Relaxed surfaces of Mg2MoWN4 (P-6m2)

Miller indices refer to the conventional cell with roughly a = 2.9 Å, c = 10.5 Å. A slab's termination, or an adsorbate's site, needn't be the most stable one. Unless it was free, the lattice is the bulk crystal's, which may come from another functional.

A (0001) slab (4 Mg, 2 Mo, 8 N and 2 W atoms), relaxed in r2SCAN with the first 6 atoms held:
16
Lattice="2.9093 0 0 0 5.0391 0 0 0 25.2859" pbc="T T F"
N 0 1.68 11.291
N 1.455 4.199 11.291
Mg 0 0 12.632
Mg 1.455 2.52 12.632
N 1.455 0.84 13.976
N 0 3.359 13.976
Mg 0 0.029 7.595
N 1.455 4.228 8.726
N 0 1.651 8.795
Mo 1.455 0.851 10.025
Mo 0 3.343 9.966
W 0 1.668 15.252
W 1.455 4.216 15.307
N 1.455 0.87 16.485
N 0 3.329 16.549
Mg 1.455 2.488 17.701

A (11-24) slab (18 Mg, 9 Mo, 36 N and 9 W atoms), relaxed in r2SCAN:
72
Lattice="5.0391 0 0 0 12.0446 0 0 0 26.2303" pbc="T T F"
N 1.481 0.879 7.298
N 0.75 4.183 7.443
Mg 5.038 2.306 7.794
Mg 0.058 8.579 8
W 4.499 5.298 8.098
Mo 0.786 11.557 8.179
N 0.702 6.605 8.636
N 1.709 9.608 8.643
N 4.173 0.354 8.676
N 3.407 3.525 8.653
Mg 2.539 1.618 9.078
Mg 2.453 7.686 9.242
W 1.754 4.567 9.254
Mo 3.354 10.648 9.377
N 0.894 2.786 9.911
N 3.331 5.752 9.879
N 4.17 8.811 9.927
N 1.667 11.82 9.959
Mg 0.006 0.942 10.584
W 4.231 3.921 10.558
Mg 5.007 6.972 10.57
Mo 0.81 9.941 10.593
N 3.388 2.089 11.206
N 0.875 5.043 11.159
N 1.665 8.107 11.214
N 4.18 11.067 11.228
Mg 2.526 0.213 11.839
W 1.716 3.212 11.828
Mg 2.514 6.238 11.828
Mo 3.339 9.234 11.851
N 0.863 1.379 12.498
N 3.388 4.343 12.457
N 4.189 7.401 12.485
N 1.669 10.367 12.484
W 4.229 2.509 13.115
Mg 0.009 5.532 13.103
Mo 0.83 8.531 13.115
Mg 0.009 11.53 13.127
N 0.863 3.639 13.732
N 1.669 6.695 13.747
N 4.189 9.661 13.745
N 3.388 0.674 13.773
W 1.716 1.805 14.402
Mg 2.526 4.804 14.391
Mo 3.339 7.828 14.379
Mg 2.514 10.824 14.402
N 3.388 2.928 15.025
N 4.18 5.995 15.003
N 1.665 8.955 15.016
N 0.875 12.019 15.071
Mg 0.006 4.075 15.646
Mo 0.81 7.121 15.637
W 4.231 1.097 15.672
Mg 5.007 10.09 15.66
N 0.894 2.232 16.32
N 1.667 5.242 16.271
N 4.17 8.25 16.304
N 3.331 11.31 16.351
Mo 3.354 6.414 16.853
W 1.754 0.45 16.977
Mg 2.453 9.376 16.988
Mg 2.539 3.4 17.152
N 3.407 1.493 17.578
N 4.173 4.663 17.555
N 1.709 7.454 17.588
N 0.702 10.457 17.594
Mo 0.786 5.505 18.051
W 4.499 11.764 18.133
Mg 0.058 8.483 18.23
Mg 5.038 2.712 18.436
N 0.75 0.834 18.787
N 1.481 4.138 18.932

A (0001) slab (2 Mg, 1 Mo, 4 N and 1 W atoms), relaxed in r2SCAN with the first 4 atoms held:
8
Lattice="2.9093 0 0 -1.4547 2.5196 0 0 0 23.9415" pbc="T T F"
N 1.455 0.84 9.965
Mg 0 0 11.31
N 0 1.68 12.651
Mo 1.455 0.84 13.941
N 1.455 0.84 7.531
W 0 1.68 8.608
N 0 1.68 15.246
Mg 0 0 16.569

A (10-10) slab (10 Mg, 5 Mo, 20 N and 5 W atoms), relaxed in r2SCAN with the first 14 atoms held:
40
Lattice="2.9093 0 0 0 10.5459 0 0 0 28.1776" pbc="T T F"
N 1.455 1.29 12.409
W 1.455 5.273 12.409
N 1.455 9.256 12.409
Mo 0 0 13.249
N 0 3.975 13.249
N 0 6.571 13.249
Mg 1.455 2.631 14.089
Mg 1.455 7.915 14.089
N 0 1.29 14.929
W 0 5.273 14.929
N 0 9.256 14.929
Mo 1.455 0 15.769
N 1.455 3.975 15.769
N 1.455 6.571 15.769
W 1.455 5.273 7.512
N 0 3.974 8.197
N 0 6.572 8.197
Mg 1.455 2.58 9.049
Mg 1.455 7.966 9.049
N 0 1.312 9.902
W 0 5.273 9.92
N 0 9.234 9.902
Mo 1.455 0 10.668
N 1.455 3.992 10.738
N 1.455 6.554 10.738
Mg 0 2.608 11.565
Mg 0 7.938 11.565
Mg 0 2.643 16.612
Mg 0 7.903 16.612
N 1.455 1.274 17.436
N 1.455 9.272 17.436
W 1.455 5.273 17.499
Mo 0 0 18.258
N 0 3.963 18.27
N 0 6.583 18.27
Mg 1.455 2.674 19.12
Mg 1.455 7.871 19.12
N 0 1.287 19.959
N 0 9.259 19.959
Mo 1.455 0 20.659

A (10-13) slab (20 Mg, 10 Mo, 40 N and 10 W atoms), relaxed in r2SCAN with the first 28 atoms held:
80
Lattice="5.8187 0 0 1.4547 12.975 0 0 0 24.9793" pbc="T T F"
W 1.455 0.861 10.609
W 4.364 0.861 10.609
N 2.909 5.566 10.882
N 5.819 5.566 10.882
Mg 2.909 3.498 11.466
Mg 5.819 3.498 11.466
N 2.909 1.426 12.048
N 5.819 1.426 12.048
Mo 1.455 6.125 12.316
Mo 4.364 6.125 12.316
N 2.909 7.663 12.385
N 5.819 7.663 12.385
Mg 1.455 9.242 12.483
Mg 4.364 9.242 12.483
N 2.909 10.824 12.584
N 5.819 10.824 12.584
W 1.455 12.368 12.657
W 4.364 12.368 12.657
N 1.455 4.098 12.929
N 4.364 4.098 12.929
Mg 1.455 2.03 13.514
Mg 4.364 2.03 13.514
N 2.909 12.934 14.096
N 5.819 12.934 14.096
Mo 2.909 4.658 14.364
Mo 5.819 4.658 14.364
N 1.455 6.195 14.432
N 4.364 6.195 14.432
Mg 5.819 6.477 7.487
N 2.909 3.998 7.893
N 5.818 4.272 7.965
N 2.909 10.623 8.179
N 5.818 10.627 8.236
Mg 1.458 12.284 8.279
Mg 4.36 12.259 8.282
N 1.43 0.948 8.383
N 4.388 0.945 8.381
Mo 1.438 9.153 8.369
Mo 4.38 9.151 8.369
W 5.818 2.535 8.647
W 2.91 2.386 8.657
N 1.445 7.097 8.821
N 4.374 7.096 8.822
Mg 1.52 5.009 9.281
Mg 4.299 5.009 9.281
N 1.447 2.906 10.06
N 4.372 2.905 10.06
Mo 2.909 7.589 10.25
Mo 5.819 7.597 10.279
N 1.456 9.162 10.349
N 4.363 9.161 10.349
Mg 2.908 10.763 10.414
Mg 5.82 10.768 10.426
N 1.456 12.315 10.51
N 4.362 12.312 10.508
Mg 2.909 7.706 14.527
Mg 5.819 7.714 14.537
N 1.455 9.34 14.621
N 4.365 9.339 14.621
W 2.91 10.904 14.689
W 5.82 10.914 14.721
N 2.905 2.607 14.897
N 5.831 2.614 14.922
Mg 2.978 0.532 15.706
Mg 5.771 0.562 15.712
N 1.465 11.415 16.137
N 4.356 11.41 16.138
Mo 1.5 2.989 16.334
Mo 4.302 3.11 16.319
N 2.879 4.636 16.577
N 5.831 4.565 16.554
W 1.476 9.358 16.606
W 4.344 9.357 16.606
Mg 1.441 6.181 16.672
Mg 4.364 6.193 16.667
N 2.909 7.885 16.722
N 5.818 7.893 16.797
N 1.475 1.25 17.012
N 4.387 1.525 17.074
Mg 2.912 12.012 17.5
